Relaxed structures from a DFT study of these cases:
- the reaction Si* + CH3SH(g) → Si(SCH3)* + H* (on O) at a top Si atom (originally bonded to 4 O) on amorphous SiO2 with 1.4 free OH per nm²
- a top Si atom (originally bonded to 4 O) carrying 1 SCH3 (the surface has 1 H on its O atoms) on amorphous SiO2 with 1.4 free OH per nm²

They can include metastable forms and reference structures, such as a clean host or a free molecule. Learned potentials proposed many of the starting structures, and made any amorphous part.

A slab (CH12O58SSi29), relaxed in r2SCAN+rVV10 with the first 34 atoms held:
101
Lattice="12.0481 0 0 -0.1842 12.0409 0 0 0 30" pbc="T T F"
H 6.495 8.504 6
H 1.397 2.37 6.221
H 5.891 4.253 6.189
H 11.44 11.547 6.235
O 0.269 11.591 6.618
O 0.771 2.226 6.933
O 8.161 3.645 7.092
H 10.633 4.226 7.212
Si 6.606 3.958 7.436
Si 6.571 8.685 7.449
Si 0.771 0.764 7.654
O 7.192 10.182 7.744
H 2.94 4.14 7.884
Si 9.444 3.98 8.027
O 5.941 2.668 8.148
O 7.549 7.546 8.092
O 5.076 8.57 8.086
O 2.237 0.405 8.21
O 6.488 5.182 8.481
O 9.145 0.083 8.704
O 11.695 0.874 8.784
O 9.067 5.368 8.81
O 3.884 10.753 8.875
O 9.703 2.679 8.951
Si 7.654 6.183 8.968
Si 7.948 10.878 9.001
Si 3.326 0.06 9.346
Si 10.2 1.178 9.301
Si 4.285 9.267 9.312
O 8.806 9.659 9.647
O 2.968 8.441 9.835
O 6.863 11.426 10.101
O 5.329 9.28 10.562
O 2.308 11.819 10.685
Si 3.029 4.291 9.377
O 4.463 1.15 9.64
Si 5.362 2.471 9.626
O 2.998 5.877 9.617
O 4.422 3.718 10.015
O 1.822 3.582 10.205
O 7.323 6.417 10.532
O 6.691 2.356 10.55
Si 2.814 7.069 10.669
O 10.403 1.072 10.879
Si 9.132 9.453 11.262
O 1.384 6.916 11.43
O 9.116 3.202 11.592
O 11.78 3.244 11.705
O 4.069 7.132 11.705
O 10.581 10.024 11.675
Si 7.073 11.543 11.698
Si 7.703 2.455 11.774
Si 1.358 3.358 11.756
O 8.972 7.926 11.776
Si 10.482 2.328 11.902
Si 5.014 8.441 11.948
Si 7.642 7.008 12.004
O 7.998 10.297 12.073
Si 2.005 0.297 12.156
O 8.173 0.86 12.164
O 1.977 1.934 12.25
O 6.421 7.937 12.525
O 0.335 11.781 12.491
O 1.8 4.675 12.644
O 5.769 11.835 12.6
Si 1.129 6.183 12.874
O 4.235 9.438 12.918
O 6.914 3.006 13.028
Si 11.286 10.688 12.997
O 7.789 5.837 13.098
O 2.886 11.76 13.228
O 10.375 1.651 13.346
O 11.674 5.848 13.398
O 0.057 9.504 13.751
Si 9.153 0.568 13.924
O 1.666 7.299 13.945
O 10.07 11.351 13.893
Si 3.609 10.5 13.952
Si 6.025 12.015 14.256
H 11.383 2.704 14.398
O 7.611 11.646 14.38
O 9.585 4.738 14.54
Si 7.163 2.62 14.597
O 11.933 3.479 14.618
Si 8.091 5.338 14.614
Si 1.203 8.734 14.638
Si 11.176 4.906 14.652
O 8.575 1.861 14.841
O 2.503 9.698 14.799
O 6.005 1.491 14.859
O 4.849 11.076 14.86
O 7.166 4.112 15.235
O 7.94 6.632 15.567
O 0.682 8.509 16.137
H 1.882 5.84 16.247
H 0.094 7.746 16.299
H 7.864 6.508 16.514
H 1.337 4.175 16.622
S 11.523 5.721 16.587
C 1.216 5.23 16.853
H 1.423 5.408 17.906

A slab (CH12O58SSi29), relaxed in r2SCAN+rVV10 with the first 34 atoms held:
101
Lattice="12.0481 0 0 -0.1842 12.0409 0 0 0 30" pbc="T T F"
H 6.495 8.504 6
H 1.397 2.37 6.221
H 5.891 4.253 6.189
H 11.44 11.547 6.235
O 0.269 11.591 6.618
O 0.771 2.226 6.933
O 8.161 3.645 7.092
H 10.633 4.226 7.212
Si 6.606 3.958 7.436
Si 6.571 8.685 7.449
Si 0.771 0.764 7.654
O 7.192 10.182 7.744
H 2.94 4.14 7.884
Si 9.444 3.98 8.027
O 5.941 2.668 8.148
O 7.549 7.546 8.092
O 5.076 8.57 8.086
O 2.237 0.405 8.21
O 6.488 5.182 8.481
O 9.145 0.083 8.704
O 11.695 0.874 8.784
O 9.067 5.368 8.81
O 3.884 10.753 8.875
O 9.703 2.679 8.951
Si 7.654 6.183 8.968
Si 7.948 10.878 9.001
Si 3.326 0.06 9.346
Si 10.2 1.178 9.301
Si 4.285 9.267 9.312
O 8.806 9.659 9.647
O 2.968 8.441 9.835
O 6.863 11.426 10.101
O 5.329 9.28 10.562
O 2.308 11.819 10.685
Si 3.029 4.292 9.377
O 4.463 1.149 9.64
Si 5.362 2.47 9.626
O 2.998 5.878 9.619
O 4.422 3.718 10.015
O 1.82 3.584 10.205
O 7.322 6.418 10.531
O 6.69 2.355 10.551
Si 2.814 7.07 10.67
O 10.404 1.072 10.879
Si 9.133 9.452 11.263
O 1.384 6.916 11.432
O 9.116 3.202 11.592
O 11.781 3.246 11.71
O 4.07 7.132 11.705
O 10.582 10.023 11.676
Si 7.073 11.543 11.698
Si 7.704 2.453 11.774
Si 1.358 3.358 11.756
O 8.971 7.925 11.776
Si 10.482 2.328 11.903
Si 5.014 8.442 11.948
Si 7.641 7.009 12.003
O 7.998 10.297 12.073
Si 2.005 0.297 12.156
O 8.173 0.86 12.164
O 1.977 1.934 12.248
O 6.42 7.938 12.525
O 0.336 11.78 12.493
O 1.8 4.675 12.645
O 5.769 11.836 12.599
Si 1.129 6.183 12.876
O 4.234 9.438 12.917
O 6.915 3.006 13.027
Si 11.286 10.687 12.998
O 7.783 5.837 13.097
O 2.887 11.762 13.228
O 10.374 1.653 13.347
O 11.674 5.848 13.4
O 0.057 9.503 13.753
Si 9.154 0.569 13.925
O 1.667 7.298 13.948
O 10.071 11.352 13.893
Si 3.609 10.501 13.951
Si 6.026 12.014 14.255
H 11.385 2.707 14.404
O 7.611 11.646 14.379
O 9.581 4.735 14.53
Si 7.162 2.618 14.596
O 11.931 3.483 14.631
Si 8.087 5.335 14.612
Si 1.205 8.735 14.639
Si 11.171 4.909 14.653
O 8.574 1.861 14.842
O 2.505 9.699 14.799
O 6.003 1.491 14.856
O 4.85 11.075 14.86
O 7.164 4.11 15.235
O 7.939 6.628 15.567
O 0.689 8.511 16.14
H 1.861 5.787 16.229
H 0.093 7.755 16.301
H 7.871 6.5 16.514
S 11.501 5.735 16.586
H 1.287 4.163 16.714
C 1.186 5.232 16.877
H 1.403 5.477 17.913

A slab (CH12O58SSi29), relaxed in r2SCAN+rVV10 with the first 34 atoms held:
101
Lattice="12.0481 0 0 -0.1842 12.0409 0 0 0 30" pbc="T T F"
H 6.495 8.504 6
H 1.397 2.37 6.221
H 5.891 4.253 6.189
H 11.44 11.547 6.235
O 0.269 11.591 6.618
O 0.771 2.226 6.933
O 8.161 3.645 7.092
H 10.633 4.226 7.212
Si 6.606 3.958 7.436
Si 6.571 8.685 7.449
Si 0.771 0.764 7.654
O 7.192 10.182 7.744
H 2.94 4.14 7.884
Si 9.444 3.98 8.027
O 5.941 2.668 8.148
O 7.549 7.546 8.092
O 5.076 8.57 8.086
O 2.237 0.405 8.21
O 6.488 5.182 8.481
O 9.145 0.083 8.704
O 11.695 0.874 8.784
O 9.067 5.368 8.81
O 3.884 10.753 8.875
O 9.703 2.679 8.951
Si 7.654 6.183 8.968
Si 7.948 10.878 9.001
Si 3.326 0.06 9.346
Si 10.2 1.178 9.301
Si 4.285 9.267 9.312
O 8.806 9.659 9.647
O 2.968 8.441 9.835
O 6.863 11.426 10.101
O 5.329 9.28 10.562
O 2.308 11.819 10.685
Si 3.025 4.293 9.378
O 4.462 1.15 9.638
Si 5.36 2.471 9.625
O 2.996 5.878 9.619
O 4.417 3.716 10.015
O 1.814 3.589 10.207
O 7.312 6.426 10.527
O 6.686 2.356 10.552
Si 2.817 7.07 10.672
O 10.414 1.075 10.879
Si 9.133 9.445 11.265
O 1.391 6.916 11.441
O 9.113 3.197 11.58
O 11.775 3.256 11.729
O 4.073 7.133 11.705
O 10.584 10.007 11.688
Si 7.076 11.541 11.698
Si 7.703 2.448 11.772
Si 1.355 3.361 11.758
O 8.965 7.918 11.778
Si 10.478 2.329 11.905
Si 5.011 8.447 11.949
Si 7.626 7.01 12.003
O 8.001 10.295 12.072
Si 2.004 0.296 12.155
O 8.179 0.856 12.158
O 1.967 1.933 12.245
O 6.419 7.954 12.527
O 0.34 11.768 12.495
O 5.773 11.837 12.6
O 1.798 4.673 12.653
Si 1.146 6.187 12.889
O 4.224 9.445 12.911
O 6.923 2.991 13.033
Si 11.29 10.678 13.008
O 7.724 5.825 13.086
O 2.893 11.775 13.227
O 10.376 1.651 13.349
O 11.685 5.866 13.415
O 0.059 9.503 13.78
Si 9.159 0.564 13.929
Si 3.611 10.511 13.949
O 10.077 11.349 13.902
O 1.685 7.303 13.954
O 9.585 4.603 14.341
Si 6.031 12.014 14.256
H 11.427 2.694 14.41
O 7.615 11.641 14.375
Si 7.175 2.614 14.604
Si 11.147 4.879 14.604
Si 8.139 5.299 14.564
Si 1.219 8.733 14.648
O 11.943 3.476 14.685
O 2.504 9.716 14.797
O 6.014 1.488 14.867
O 8.583 1.847 14.86
O 4.854 11.077 14.858
O 7.195 4.111 15.23
O 8.164 6.581 15.54
O 0.695 8.502 16.147
H 8.777 6.559 16.283
H 0.446 7.608 16.422
S 11.33 5.798 16.528
H 0.467 3.831 17.298
H 10.752 3.633 17.462
C 11.587 4.321 17.571
H 11.634 4.681 18.596

A slab (CH12O58SSi29), relaxed in r2SCAN+rVV10 with the first 34 atoms held:
101
Lattice="12.0481 0 0 -0.1842 12.0409 0 0 0 30" pbc="T T F"
H 6.495 8.504 6
H 1.397 2.37 6.221
H 5.891 4.253 6.189
H 11.44 11.547 6.235
O 0.269 11.591 6.618
O 0.771 2.226 6.933
O 8.161 3.645 7.092
H 10.633 4.226 7.212
Si 6.606 3.958 7.436
Si 6.571 8.685 7.449
Si 0.771 0.764 7.654
O 7.192 10.182 7.744
H 2.94 4.14 7.884
Si 9.444 3.98 8.027
O 5.941 2.668 8.148
O 7.549 7.546 8.092
O 5.076 8.57 8.086
O 2.237 0.405 8.21
O 6.488 5.182 8.481
O 9.145 0.083 8.704
O 11.695 0.874 8.784
O 9.067 5.368 8.81
O 3.884 10.753 8.875
O 9.703 2.679 8.951
Si 7.654 6.183 8.968
Si 7.948 10.878 9.001
Si 3.326 0.06 9.346
Si 10.2 1.178 9.301
Si 4.285 9.267 9.312
O 8.806 9.659 9.647
O 2.968 8.441 9.835
O 6.863 11.426 10.101
O 5.329 9.28 10.562
O 2.308 11.819 10.685
Si 2.945 4.314 9.372
O 4.469 1.155 9.647
Si 5.321 2.519 9.627
O 2.964 5.9 9.601
O 4.319 3.72 9.99
O 1.723 3.668 10.243
O 7.315 6.411 10.53
O 6.564 2.636 10.649
Si 2.82 7.078 10.672
O 10.473 1.096 10.873
Si 9.132 9.481 11.289
O 1.397 6.939 11.438
O 9.127 3.252 11.529
Si 7.714 2.486 11.744
O 4.081 7.136 11.704
O 8.973 7.928 11.748
Si 7.103 11.597 11.671
O 8.135 0.919 11.826
Si 1.314 3.379 11.799
O 10.552 10.062 11.834
Si 10.426 2.325 11.918
O 11.756 3.216 11.875
Si 5.039 8.438 11.943
Si 7.656 6.988 11.997
O 7.985 10.316 12.08
Si 2.033 0.325 12.161
O 2.026 1.971 12.239
O 6.438 7.917 12.539
O 0.343 11.863 12.509
O 5.826 11.881 12.63
O 1.658 4.701 12.737
Si 1.07 6.246 12.879
O 4.293 9.458 12.914
O 7.797 5.789 13.081
Si 11.371 10.73 13.096
O 7.189 2.879 13.189
O 2.91 11.758 13.238
O 10.194 1.644 13.345
O 11.53 6.122 13.256
O 0.293 9.612 13.758
O 1.685 7.299 13.968
Si 3.697 10.526 13.955
Si 9.347 0.563 14.241
O 10.296 11.395 14.186
Si 6.307 0.001 14.255
O 7.744 11.701 14.305
Si 7.916 5.401 14.677
Si 10.701 6.263 14.651
S 9.804 8.188 14.729
Si 1.347 8.76 14.667
Si 7.371 2.542 14.767
O 9.529 5.162 14.851
O 2.666 9.686 14.862
O 4.955 11.088 14.856
O 6.161 1.454 14.987
O 8.744 1.77 15.244
H 7.308 7.44 15.237
O 7.268 4.045 15.339
O 7.211 6.545 15.578
O 11.737 6.012 15.906
O 0.802 8.493 16.16
H 0.524 7.581 16.33
H 11.46 5.337 16.531
C 9.63 8.447 16.528
H 8.978 9.314 16.631
H 9.159 7.593 17.01
H 10.602 8.67 16.959
